Relaxed structures from a DFT study of Ge on Al's site at the antiphase boundary on (110) in AlAs (F-43m)

They can include metastable forms and reference structures, such as a clean host or a free molecule. Learned potentials proposed many of the starting structures, and made any amorphous part.

A guest at one site (Al107As108Ge, charge +1), relaxed in r2SCAN:
216
Lattice="0 11.3577 0 -12.0466 0 0 0 0 36.3408" pbc="T T T"
Al -10.039 3.059 0.888
Al -6.023 3.059 0.895
Al -2.008 3.059 0.888
As -8.033 4.476 0.891
As -4.014 4.476 0.891
As 0 4.475 0.887
Al -10.035 8.733 0.896
Al -6.024 8.722 0.899
Al -2.012 8.733 0.896
As -8.027 10.147 0.886
As -4.02 10.147 0.886
As 0 10.147 0.911
Al -8.025 0.214 2.872
Al -4.023 0.214 2.872
Al 0 0.237 2.885
As -10.034 1.63 2.915
As -6.024 1.635 2.919
As -2.013 1.63 2.915
Al -8.038 5.887 2.89
Al -4.009 5.887 2.89
Al 0 5.898 2.876
As -10.044 7.319 2.927
As -6.024 7.297 2.929
As -2.004 7.319 2.927
Al -10.059 3.069 4.901
Al -6.024 3.07 4.918
Al -1.988 3.069 4.901
As -8.042 4.463 4.89
As -4.005 4.463 4.89
As 0 4.486 4.878
Al -10.011 8.743 4.935
Al -6.023 8.742 4.921
Al -2.036 8.743 4.935
As -8.023 10.162 4.873
As -4.024 10.162 4.873
As 0 10.159 4.908
As -10.047 1.522 6.903
As -2 1.522 6.902
As -6.024 1.555 6.896
As -10.037 7.212 6.885
As -6.024 7.218 6.888
As -2.01 7.212 6.885
Ge 0 0.049 7.027
Al -8.008 0.051 6.984
Al -4.039 0.051 6.984
Al -8.025 5.753 6.983
Al -4.022 5.753 6.983
Al 0 5.757 6.982
Al -8.027 4.174 8.965
Al -4.019 4.174 8.965
Al 0 4.184 8.969
As -10.032 8.408 9.032
As -2.015 8.408 9.032
Al 0 9.827 9.015
Al -8.01 9.856 8.98
Al -4.037 9.856 8.98
As -10.047 2.708 9.061
As -6.023 2.713 9.066
As -2 2.708 9.061
As -6.024 8.376 9.06
Al -10.021 1.189 11.036
Al -6.024 1.186 11.035
Al -2.025 1.189 11.036
Al -10.047 6.874 11.027
Al -6.024 6.852 11.03
Al -2 6.874 11.027
As -8.043 5.46 11.06
As -4.004 5.46 11.06
As 0 5.461 11.066
As -8.027 11.132 11.075
As -4.02 11.132 11.075
As 0 11.159 11.053
As -10.04 2.629 13.028
As -6.024 2.636 13.024
As -2.008 2.629 13.028
As -10.039 8.308 13.025
As -6.024 8.297 13.025
As -2.008 8.308 13.025
Al -8.034 4.05 13.066
Al -4.013 4.05 13.066
Al 0 4.046 13.068
Al -8.027 9.718 13.074
Al -4.02 9.718 13.074
Al 0 9.719 13.058
As 0 11.146 15.047
Al -10.037 1.204 15.052
Al -6.024 1.21 15.051
Al -2.01 1.204 15.052
As -8.033 5.467 15.06
As -4.014 5.467 15.06
As 0 5.466 15.06
Al -10.04 6.884 15.053
Al -6.024 6.882 15.055
Al -2.007 6.884 15.053
As -8.029 11.146 15.06
As -4.018 11.146 15.06
As -10.039 2.623 17.06
As -6.024 2.626 17.061
As -2.008 2.623 17.06
Al -8.032 4.044 17.066
Al -4.015 4.044 17.066
Al 0 4.043 17.066
As -10.039 8.305 17.059
As -6.024 8.303 17.061
As -2.008 8.305 17.059
Al -8.03 9.724 17.067
Al -4.017 9.724 17.067
Al 0 9.723 17.058
Al -10.039 1.203 19.08
Al -6.024 1.204 19.08
Al -2.008 1.203 19.08
As -8.032 5.465 19.06
As -4.015 5.465 19.06
As 0 5.465 19.059
Al -10.039 6.883 19.079
Al -6.024 6.882 19.081
Al -2.008 6.883 19.079
As -8.031 11.144 19.061
As -4.016 11.144 19.061
As 0 11.143 19.055
As -10.039 2.624 21.094
As -6.024 2.625 21.095
As -2.008 2.624 21.094
Al -8.032 4.04 21.061
Al -4.015 4.04 21.061
Al 0 4.04 21.061
As -10.039 8.303 21.094
As -6.024 8.303 21.095
As -2.008 8.303 21.094
Al -8.031 9.719 21.062
Al -4.016 9.719 21.062
Al 0 9.719 21.059
As 0 11.134 23.05
Al -10.039 1.181 23.101
Al -6.024 1.181 23.101
Al -2.008 1.181 23.101
As -8.032 5.456 23.051
As -4.015 5.456 23.051
As 0 5.456 23.051
Al -10.039 6.86 23.101
Al -6.024 6.859 23.102
Al -2.008 6.86 23.101
As -8.031 11.135 23.051
As -4.016 11.135 23.051
As -10.039 2.716 25.063
As -6.024 2.716 25.062
As -2.008 2.716 25.063
As -10.039 8.395 25.063
As -6.024 8.395 25.063
As -2.008 8.395 25.063
Al -8.032 4.175 25.154
Al -4.015 4.175 25.154
Al 0 4.175 25.154
Al -8.031 9.854 25.154
Al -4.016 9.854 25.154
Al 0 9.854 25.154
Al -8.031 0.086 27.134
Al -4.016 0.086 27.134
Al 0 0.085 27.136
Al -8.032 5.765 27.134
Al -4.015 5.765 27.134
Al 0 5.765 27.134
As -10.039 1.544 27.226
As -6.024 1.545 27.226
As -2.008 1.544 27.226
As -10.039 7.224 27.226
As -6.024 7.223 27.226
As -2.008 7.224 27.226
Al -10.039 3.079 29.186
Al -6.024 3.08 29.186
Al -2.008 3.079 29.186
As -8.032 4.484 29.238
As -4.015 4.484 29.238
As 0 4.484 29.238
Al -10.039 8.758 29.187
Al -6.024 8.758 29.186
Al -2.008 8.758 29.187
As -8.031 10.162 29.238
As -4.016 10.162 29.238
As 0 10.162 29.241
Al -8.031 0.221 31.226
Al -4.016 0.221 31.226
Al 0 0.22 31.232
As -10.039 1.636 31.195
As -6.024 1.637 31.194
As -2.008 1.636 31.194
Al -8.032 5.899 31.227
Al -4.015 5.899 31.227
Al 0 5.899 31.226
As -10.039 7.316 31.196
As -6.024 7.314 31.195
As -2.008 7.316 31.196
Al -10.039 3.056 33.207
Al -6.024 3.058 33.207
Al -2.008 3.056 33.207
As -8.032 4.474 33.23
As -4.015 4.474 33.23
As 0 4.474 33.229
Al -10.039 8.737 33.209
Al -6.024 8.735 33.208
Al -2.008 8.737 33.209
As -8.031 10.153 33.228
As -4.016 10.153 33.228
As 0 10.154 33.238
Al -8.029 0.215 35.222
Al -4.018 0.215 35.222
Al 0 0.215 35.235
As -10.038 1.633 35.229
As -6.024 1.638 35.229
As -2.009 1.633 35.229
Al -8.032 5.895 35.223
Al -4.015 5.895 35.223
Al 0 5.896 35.22
As -10.04 7.316 35.23
As -6.024 7.313 35.228
As -2.008 7.316 35.23

A guest at one site (Al107As108Ge, charge +1), relaxed in r2SCAN:
216
Lattice="0 11.3577 0 -12.0466 0 0 0 0 36.3408" pbc="T T T"
Al -10.04 3.083 0.877
Al -6.018 3.053 0.887
Al -2.014 3.053 0.887
As -8.026 4.475 0.877
As -4.016 4.475 0.882
As -0.007 4.475 0.877
Al -10.04 8.74 0.892
Al -6.03 8.731 0.903
Al -2.003 8.731 0.903
As -4.016 10.143 0.891
As -12.043 10.163 0.894
As -8.036 10.163 0.894
Al -8.002 0.209 2.899
Al -4.016 0.203 2.883
Al -0.03 0.209 2.899
As -10.04 1.636 2.918
As -6.015 1.637 2.917
As -2.018 1.637 2.917
Al -12.032 5.901 2.855
Al -8.047 5.901 2.855
Al -4.016 5.887 2.877
As -10.04 7.323 2.922
As -6.028 7.3 2.93
As -2.005 7.3 2.93
Al -6.006 3.046 4.93
Al -2.027 3.046 4.93
Ge -10.04 3.064 4.934
As -8.03 4.485 4.882
As -4.016 4.488 4.883
As -0.002 4.485 4.882
Al -6.019 8.744 4.928
Al -2.014 8.744 4.928
Al -10.04 8.755 4.93
As -8.027 10.152 4.883
As -4.016 10.155 4.88
As -0.006 10.152 4.883
As -10.039 1.519 6.9
As -6.012 1.545 6.903
As -2.02 1.545 6.903
As -10.04 7.232 6.896
As -6.024 7.214 6.887
As -2.008 7.214 6.887
Al -7.999 0.076 6.977
Al -4.016 0.066 6.989
Al -0.033 0.076 6.977
Al -12.036 5.768 7.014
Al -8.043 5.768 7.014
Al -4.016 5.756 6.995
Al -8.022 4.174 8.983
Al -4.016 4.179 8.98
Al -0.011 4.174 8.983
Al -4.016 9.846 8.972
Al -12.036 9.859 8.982
Al -8.043 9.859 8.982
As -10.04 2.724 9.051
As -6.02 2.714 9.067
As -2.013 2.714 9.067
As -10.04 8.393 9.065
As -6.034 8.394 9.05
As -1.999 8.394 9.05
Al -10.04 1.175 11.031
Al -6.019 1.179 11.036
Al -2.013 1.179 11.036
Al -10.039 6.859 11.037
Al -6.027 6.865 11.029
Al -2.005 6.864 11.029
As -8.032 5.455 11.075
As -4.016 5.463 11.071
As 0 5.455 11.075
As -8.03 11.136 11.074
As -4.016 11.126 11.069
As -0.002 11.136 11.074
As -10.039 2.625 13.022
As -6.022 2.624 13.028
As -2.011 2.624 13.028
As -10.039 8.303 13.03
As -6.025 8.302 13.028
As -2.008 8.302 13.028
Al -8.03 4.039 13.072
Al -4.016 4.044 13.07
Al -0.003 4.039 13.072
Al -8.032 9.717 13.073
Al -4.016 9.717 13.072
Al -0.001 9.717 13.073
Al -10.039 1.201 15.05
Al -6.023 1.202 15.054
Al -2.01 1.202 15.054
As -8.032 5.462 15.062
As -4.016 5.464 15.063
As -0.001 5.462 15.062
Al -10.039 6.879 15.055
Al -6.024 6.88 15.053
Al -2.008 6.88 15.053
As -8.031 11.143 15.062
As -4.016 11.141 15.062
As -0.001 11.143 15.062
As -10.039 2.622 17.059
As -6.024 2.622 17.062
As -2.009 2.622 17.062
Al -8.032 4.041 17.067
Al -4.016 4.042 17.067
Al -0.001 4.041 17.067
As -10.039 8.301 17.062
As -6.024 8.301 17.061
As -2.008 8.301 17.061
Al -8.032 9.72 17.066
Al -4.016 9.72 17.066
Al -0.001 9.72 17.066
Al -10.039 1.201 19.079
Al -6.024 1.201 19.08
Al -2.009 1.201 19.08
As -8.032 5.463 19.061
As -4.016 5.463 19.061
As 0 5.463 19.061
Al -10.039 6.88 19.08
Al -6.024 6.88 19.08
Al -2.008 6.88 19.08
As -8.032 11.142 19.061
As -4.016 11.141 19.061
As -0.001 11.142 19.061
As -10.04 2.623 21.094
As -6.024 2.623 21.095
As -2.008 2.623 21.095
Al -8.032 4.038 21.061
Al -4.016 4.039 21.061
Al -0.001 4.038 21.061
As -10.04 8.302 21.095
As -6.024 8.302 21.095
As -2.008 8.302 21.095
Al -8.032 9.718 21.061
Al -4.016 9.717 21.061
Al -0.001 9.718 21.061
Al -10.04 1.18 23.1
Al -6.024 1.18 23.1
Al -2.009 1.18 23.1
As -8.032 5.455 23.051
As -4.016 5.456 23.051
As -0.001 5.455 23.051
Al -10.04 6.859 23.1
Al -6.024 6.859 23.1
Al -2.008 6.859 23.1
As -8.032 11.134 23.051
As -4.016 11.134 23.051
As -0.001 11.134 23.051
As -10.04 2.716 25.063
As -6.024 2.717 25.062
As -2.009 2.717 25.062
As -10.04 8.395 25.062
As -6.024 8.395 25.062
As -2.008 8.395 25.062
Al -8.032 4.175 25.153
Al -4.016 4.175 25.153
Al -0.001 4.175 25.153
Al -8.032 9.854 25.153
Al -4.016 9.854 25.153
Al -0.001 9.854 25.153
Al -8.032 0.087 27.132
Al -4.016 0.087 27.132
Al -0.001 0.087 27.132
Al -8.032 5.766 27.131
Al -4.016 5.766 27.132
Al -0.001 5.766 27.131
As -10.04 1.545 27.227
As -6.024 1.545 27.225
As -2.009 1.545 27.225
As -10.04 7.225 27.226
As -6.024 7.224 27.226
As -2.008 7.224 27.226
Al -10.04 3.081 29.185
Al -6.024 3.081 29.183
Al -2.009 3.081 29.183
As -8.032 4.484 29.236
As -4.016 4.485 29.237
As -0.001 4.484 29.236
Al -10.04 8.76 29.184
Al -6.024 8.76 29.184
Al -2.008 8.76 29.184
As -8.032 10.164 29.238
As -4.016 10.163 29.237
As -0.001 10.164 29.238
Al -8.031 0.223 31.224
Al -4.016 0.223 31.223
Al -0.001 0.223 31.224
As -10.04 1.638 31.198
As -6.024 1.639 31.193
As -2.009 1.639 31.193
Al -8.032 5.901 31.222
Al -4.016 5.902 31.223
Al -0.001 5.901 31.222
As -10.04 7.317 31.193
As -6.025 7.317 31.194
As -2.008 7.317 31.194
Al -10.04 3.06 33.209
Al -6.022 3.059 33.204
Al -2.011 3.059 33.204
As -8.031 4.475 33.226
As -4.016 4.479 33.228
As -0.001 4.475 33.226
Al -10.04 8.739 33.203
Al -6.024 8.739 33.205
Al -2.008 8.739 33.205
As -8.032 10.156 33.228
As -4.016 10.154 33.226
As -0.001 10.156 33.228
Al -8.028 0.218 35.221
Al -4.016 0.209 35.222
Al -0.005 0.218 35.221
As -10.04 1.633 35.236
As -6.021 1.635 35.225
As -2.012 1.635 35.225
Al -8.031 5.903 35.212
Al -4.016 5.901 35.219
Al -0.001 5.903 35.212
As -10.04 7.321 35.227
As -6.025 7.321 35.229
As -2.007 7.321 35.229

A guest at one site (Al107As108Ge, charge +1), relaxed in r2SCAN:
216
Lattice="0 11.3577 0 -12.0466 0 0 0 0 36.3408" pbc="T T T"
Al -6.023 3.048 0.893
Al -10.05 3.061 0.872
Al -1.996 3.061 0.872
As -8.034 4.465 0.894
As -4.012 4.465 0.894
As 0 4.481 0.887
Al -10.01 8.722 0.913
Al -6.023 8.717 0.9
Al -2.036 8.722 0.913
As -8.022 10.152 0.88
As -4.024 10.152 0.88
As 0 10.152 0.879
Al -8.012 0.184 2.887
Al -4.034 0.183 2.887
Ge -0.001 0.207 2.887
As -10.038 1.633 2.924
As -6.023 1.639 2.923
As -2.009 1.634 2.925
Al -8.028 5.886 2.889
Al -4.018 5.886 2.889
Al 0 5.895 2.888
As -10.037 7.308 2.927
As -6.023 7.306 2.926
As -2.009 7.308 2.927
Al -6.023 3.067 4.94
As -8.036 4.467 4.875
As -4.01 4.466 4.875
As 0 4.489 4.886
Al -10.011 8.747 4.924
Al -6.023 8.739 4.936
Al -2.036 8.747 4.924
As -8.022 10.162 4.891
As -4.025 10.163 4.892
As 0 10.166 4.897
Al -10.054 3.079 4.967
Al -1.992 3.079 4.967
As -10.031 1.545 6.911
As -6.023 1.548 6.902
As -2.016 1.545 6.911
As -10.046 7.23 6.892
As -6.024 7.211 6.892
As -2.002 7.229 6.892
Al -8.023 0.082 7.001
Al -4.024 0.082 7.002
Al 0 0.112 7.004
Al -8.038 5.758 6.984
Al -4.009 5.757 6.984
Al -0.001 5.765 6.997
Al -8.033 4.182 8.976
Al -4.014 4.181 8.976
Al 0 4.179 8.98
Al 0 9.835 8.965
Al -8.026 9.85 8.978
Al -4.02 9.85 8.978
As -10.039 2.721 9.071
As -6.024 2.724 9.062
As -2.008 2.721 9.071
As -10.034 8.392 9.059
As -6.023 8.384 9.057
As -2.011 8.392 9.058
Al -10.037 1.178 11.033
Al -6.023 1.184 11.03
Al -2.01 1.178 11.033
Al -10.039 6.859 11.033
Al -6.023 6.859 11.033
Al -2.008 6.859 11.033
As -8.031 5.456 11.074
As -4.015 5.456 11.073
As 0 5.457 11.075
As -8.029 11.133 11.071
As -4.018 11.133 11.072
As 0 11.132 11.055
As -10.039 2.622 13.028
As -6.023 2.624 13.028
As -2.007 2.622 13.028
As -10.039 8.304 13.026
As -6.023 8.302 13.028
As -2.008 8.304 13.026
Al -8.031 4.038 13.07
Al -4.015 4.038 13.069
Al 0 4.038 13.071
Al -8.03 9.719 13.07
Al -4.017 9.718 13.07
Al 0 9.719 13.061
Al -10.039 1.2 15.052
Al -6.023 1.201 15.052
Al -2.008 1.2 15.052
As -8.032 5.463 15.061
As -4.015 5.463 15.061
As 0 5.463 15.061
Al -10.039 6.88 15.05
Al -6.023 6.879 15.051
Al -2.008 6.88 15.05
As -8.031 11.142 15.062
As -4.016 11.142 15.062
As 0 11.141 15.055
As -10.039 2.621 17.061
As -6.023 2.622 17.061
As -2.008 2.621 17.061
Al -8.031 4.041 17.064
Al -4.015 4.041 17.064
Al 0 4.041 17.064
As -10.039 8.301 17.06
As -6.023 8.3 17.061
As -2.008 8.3 17.06
Al -8.031 9.719 17.064
Al -4.016 9.719 17.064
Al 0 9.72 17.061
Al -10.039 1.201 19.077
Al -6.023 1.201 19.078
Al -2.008 1.201 19.077
As -8.031 5.463 19.06
As -4.015 5.463 19.06
As 0 5.463 19.06
Al -10.039 6.88 19.077
Al -6.023 6.879 19.078
Al -2.008 6.88 19.077
As -8.031 11.142 19.06
As -4.016 11.142 19.06
As 0 11.141 19.058
As -10.039 2.623 21.094
As -6.023 2.623 21.094
As -2.008 2.623 21.094
Al -8.031 4.038 21.059
Al -4.015 4.038 21.058
Al 0 4.038 21.059
As -10.039 8.302 21.094
As -6.023 8.302 21.094
As -2.008 8.302 21.094
Al -8.031 9.717 21.058
Al -4.016 9.717 21.058
Al 0 9.718 21.058
As -8.031 5.455 23.05
As -4.015 5.455 23.05
As 0 5.456 23.05
As -8.031 11.134 23.05
As -4.016 11.134 23.05
Al -10.039 1.18 23.097
Al -6.023 1.18 23.097
Al -2.008 1.18 23.097
Al -10.039 6.859 23.097
Al -6.023 6.859 23.097
Al -2.008 6.859 23.097
As 0 11.134 23.051
As -10.039 2.716 25.06
As -6.023 2.717 25.06
As -2.008 2.717 25.06
As -10.039 8.396 25.061
As -6.023 8.395 25.06
As -2.008 8.396 25.061
Al -8.031 9.854 25.15
Al -4.016 9.854 25.15
Al -8.031 4.175 25.15
Al -4.015 4.175 25.15
Al 0 4.175 25.15
Al 0 9.854 25.152
Al -8.031 0.087 27.129
Al -4.016 0.087 27.129
Al 0 0.086 27.132
Al -8.031 5.766 27.13
Al -4.015 5.766 27.13
Al 0 5.766 27.129
As -10.039 1.545 27.224
As -6.023 1.546 27.224
As -2.008 1.545 27.224
As -10.039 7.225 27.225
As -6.023 7.224 27.224
As -2.008 7.225 27.225
Al -10.039 3.081 29.18
Al -6.023 3.082 29.18
Al -2.008 3.081 29.18
As -8.032 4.485 29.236
As -4.015 4.485 29.236
As 0 4.485 29.236
Al -10.038 8.76 29.182
Al -6.023 8.76 29.18
Al -2.008 8.76 29.182
As -8.031 10.164 29.235
As -4.016 10.164 29.235
As 0 10.163 29.241
Al -8.029 0.222 31.22
Al -4.018 0.222 31.22
Al 0 0.223 31.226
As -10.038 1.637 31.191
As -6.023 1.641 31.192
As -2.008 1.637 31.191
Al -8.031 5.902 31.221
Al -4.015 5.902 31.221
Al 0 5.902 31.22
As -10.039 7.318 31.193
As -6.023 7.316 31.191
As -2.007 7.318 31.193
Al -10.038 3.064 33.195
Al -6.023 3.062 33.203
Al -2.009 3.064 33.195
As -8.032 4.481 33.228
As -4.014 4.48 33.228
As 0 4.479 33.226
Al -10.035 8.738 33.204
Al -6.023 8.73 33.205
Al -2.012 8.737 33.204
As -8.028 10.152 33.224
As -4.018 10.152 33.224
As 0 10.151 33.237
Al -8.025 0.214 35.213
Al -4.022 0.214 35.213
Al 0 0.247 35.203
As -10.031 1.639 35.218
As -6.023 1.639 35.223
As -2.015 1.639 35.218
Al -8.036 5.892 35.227
Al -4.011 5.891 35.227
Al 0 5.898 35.218
As -10.044 7.324 35.232
As -6.023 7.307 35.23
As -2.003 7.324 35.232

A guest at one site (Al107As108Ge, charge +1), relaxed in r2SCAN:
216
Lattice="0 11.3577 0 -12.0466 0 0 0 0 36.3408" pbc="T T T"
Al -6.003 3.021 0.905
Al -2.028 3.021 0.905
Ge -10.04 3.055 0.902
As -8.027 4.475 0.89
As -4.016 4.479 0.891
As -0.005 4.476 0.89
Al -10.04 8.731 0.905
Al -6.019 8.722 0.906
Al -2.013 8.722 0.906
As -8.028 10.142 0.889
As -4.016 10.145 0.89
As -0.004 10.143 0.889
Al -8.002 0.207 2.876
Al -4.016 0.202 2.893
Al -0.029 0.208 2.876
As -10.039 1.634 2.92
As -6.015 1.635 2.933
As -2.017 1.635 2.933
Al -12.033 5.902 2.925
Al -8.045 5.902 2.924
Al -4.016 5.889 2.902
As -10.039 7.323 2.93
As -6.027 7.304 2.922
As -2.005 7.304 2.922
Al -6.018 3.073 4.948
Al -2.015 3.073 4.948
As -8.026 4.479 4.895
As -4.016 4.482 4.891
As -0.005 4.479 4.895
Al -10.039 8.762 4.945
Al -6.03 8.756 4.934
Al -2.002 8.756 4.934
As -12.04 10.175 4.88
As -8.039 10.175 4.88
As -4.016 10.153 4.882
Al -10.039 3.097 4.956
As -10.039 1.534 6.892
As -6.021 1.542 6.901
As -2.011 1.542 6.901
As -10.039 7.227 6.898
As -6.026 7.229 6.895
As -2.006 7.229 6.895
Al -8.026 0.084 6.997
Al -4.016 0.078 6.993
Al -0.005 0.084 6.997
Al -8.031 5.77 7.002
Al -4.016 5.771 6.995
Al -0.001 5.77 7.002
Al -8.03 4.175 8.976
Al -4.016 4.18 8.975
Al -0.002 4.175 8.976
Al -8.031 9.852 8.977
Al -4.016 9.852 8.976
Al -0.001 9.852 8.977
As -10.039 2.717 9.054
As -6.022 2.717 9.062
As -2.01 2.717 9.062
As -10.039 8.395 9.064
As -6.024 8.394 9.062
As -2.008 8.394 9.062
Al -10.039 1.181 11.027
Al -6.023 1.181 11.031
Al -2.009 1.181 11.03
Al -10.039 6.858 11.031
Al -6.024 6.858 11.03
Al -2.008 6.858 11.03
As -8.032 5.454 11.073
As -4.016 5.455 11.074
As 0 5.454 11.073
As -8.031 11.136 11.071
As -4.016 11.134 11.072
As -0.001 11.136 11.071
As -10.039 2.623 13.026
As -6.024 2.623 13.028
As -2.008 2.623 13.028
As -10.039 8.303 13.027
As -6.024 8.302 13.027
As -2.008 8.302 13.027
Al -8.031 4.038 13.069
Al -4.016 4.039 13.069
Al -0.001 4.038 13.069
Al -8.032 9.718 13.067
Al -4.016 9.717 13.068
Al 0 9.718 13.067
Al -10.039 1.201 15.048
Al -6.024 1.201 15.05
Al -2.008 1.201 15.05
Al -10.039 6.88 15.05
Al -6.024 6.88 15.049
Al -2.008 6.88 15.049
As -8.032 5.463 15.061
As -4.016 5.464 15.062
As 0 5.463 15.061
As -8.032 11.142 15.061
As -4.016 11.141 15.061
As 0 11.142 15.061
As -10.039 2.622 17.06
As -6.024 2.622 17.061
As -2.008 2.622 17.061
Al -8.032 4.041 17.062
Al -4.016 4.041 17.063
Al 0 4.041 17.062
As -10.039 8.301 17.061
As -6.024 8.301 17.061
As -2.008 8.301 17.061
Al -8.032 9.72 17.062
Al -4.016 9.72 17.063
Al 0 9.72 17.062
Al -10.039 1.201 19.076
Al -6.024 1.201 19.076
Al -2.008 1.201 19.076
As -8.032 5.463 19.06
As -4.016 5.463 19.06
As 0 5.463 19.06
Al -10.039 6.88 19.076
Al -6.024 6.88 19.076
Al -2.008 6.88 19.076
As -8.032 11.142 19.06
As -4.016 11.142 19.06
As 0 11.142 19.06
As -10.039 2.623 21.095
As -6.024 2.624 21.094
As -2.008 2.624 21.094
Al -8.032 4.039 21.057
Al -4.016 4.039 21.057
Al 0 4.039 21.057
As -10.039 8.302 21.094
As -6.024 8.302 21.094
As -2.008 8.302 21.094
Al -8.032 9.718 21.057
Al -4.016 9.718 21.057
Al 0 9.718 21.057
As -8.032 5.456 23.05
As -4.016 5.456 23.049
As 0 5.456 23.05
As -8.032 11.135 23.05
As -4.016 11.134 23.049
As 0 11.135 23.05
Al -10.039 1.181 23.097
Al -6.024 1.181 23.095
Al -2.008 1.181 23.095
Al -10.039 6.86 23.095
Al -6.024 6.86 23.095
Al -2.008 6.86 23.095
As -10.039 2.717 25.063
As -6.023 2.718 25.059
As -2.009 2.718 25.059
Al -8.031 4.175 25.148
Al -4.016 4.176 25.148
Al -0.001 4.175 25.148
As -10.039 8.396 25.06
As -6.024 8.396 25.06
As -2.008 8.396 25.06
Al -8.032 9.855 25.149
Al -4.016 9.855 25.149
Al -0.001 9.855 25.149
Al -8.031 0.088 27.128
Al -4.016 0.088 27.127
Al -0.001 0.088 27.128
Al -8.032 5.766 27.127
Al -4.016 5.767 27.127
Al 0 5.766 27.127
As -10.039 1.545 27.228
As -6.023 1.547 27.223
As -2.009 1.547 27.223
As -10.039 7.225 27.223
As -6.024 7.225 27.224
As -2.008 7.225 27.224
Al -10.039 3.081 29.184
Al -6.021 3.081 29.178
Al -2.011 3.082 29.178
As -8.031 4.484 29.235
As -4.016 4.489 29.236
As -0.001 4.484 29.235
Al -10.039 8.761 29.177
Al -6.024 8.761 29.179
Al -2.008 8.761 29.179
As -8.032 10.165 29.236
As -4.016 10.163 29.234
As 0 10.165 29.236
Al -8.027 0.222 31.221
Al -4.016 0.213 31.222
Al -0.005 0.222 31.221
As -10.039 1.634 31.203
As -6.02 1.636 31.189
As -2.011 1.636 31.189
Al -8.031 5.906 31.213
Al -4.016 5.905 31.221
Al -0.001 5.906 31.212
As -10.039 7.321 31.191
As -6.025 7.322 31.194
As -2.007 7.322 31.194
Al -10.039 3.086 33.189
Al -6.017 3.054 33.197
Al -2.015 3.054 33.197
As -8.024 4.476 33.217
As -4.016 4.476 33.222
As -0.008 4.476 33.217
Al -10.039 8.74 33.201
Al -6.029 8.733 33.212
Al -2.003 8.732 33.212
As -4.016 10.145 33.23
As -12.042 10.164 33.232
As -8.037 10.164 33.232
Al -8.001 0.205 35.24
Al -4.016 0.199 35.225
Al -0.03 0.205 35.24
As -10.039 1.637 35.226
As -6.014 1.637 35.222
As -2.017 1.637 35.221
Al -12.034 5.901 35.196
Al -8.044 5.9 35.197
Al -4.016 5.886 35.219
As -10.039 7.324 35.226
As -6.027 7.304 35.235
As -2.005 7.304 35.235
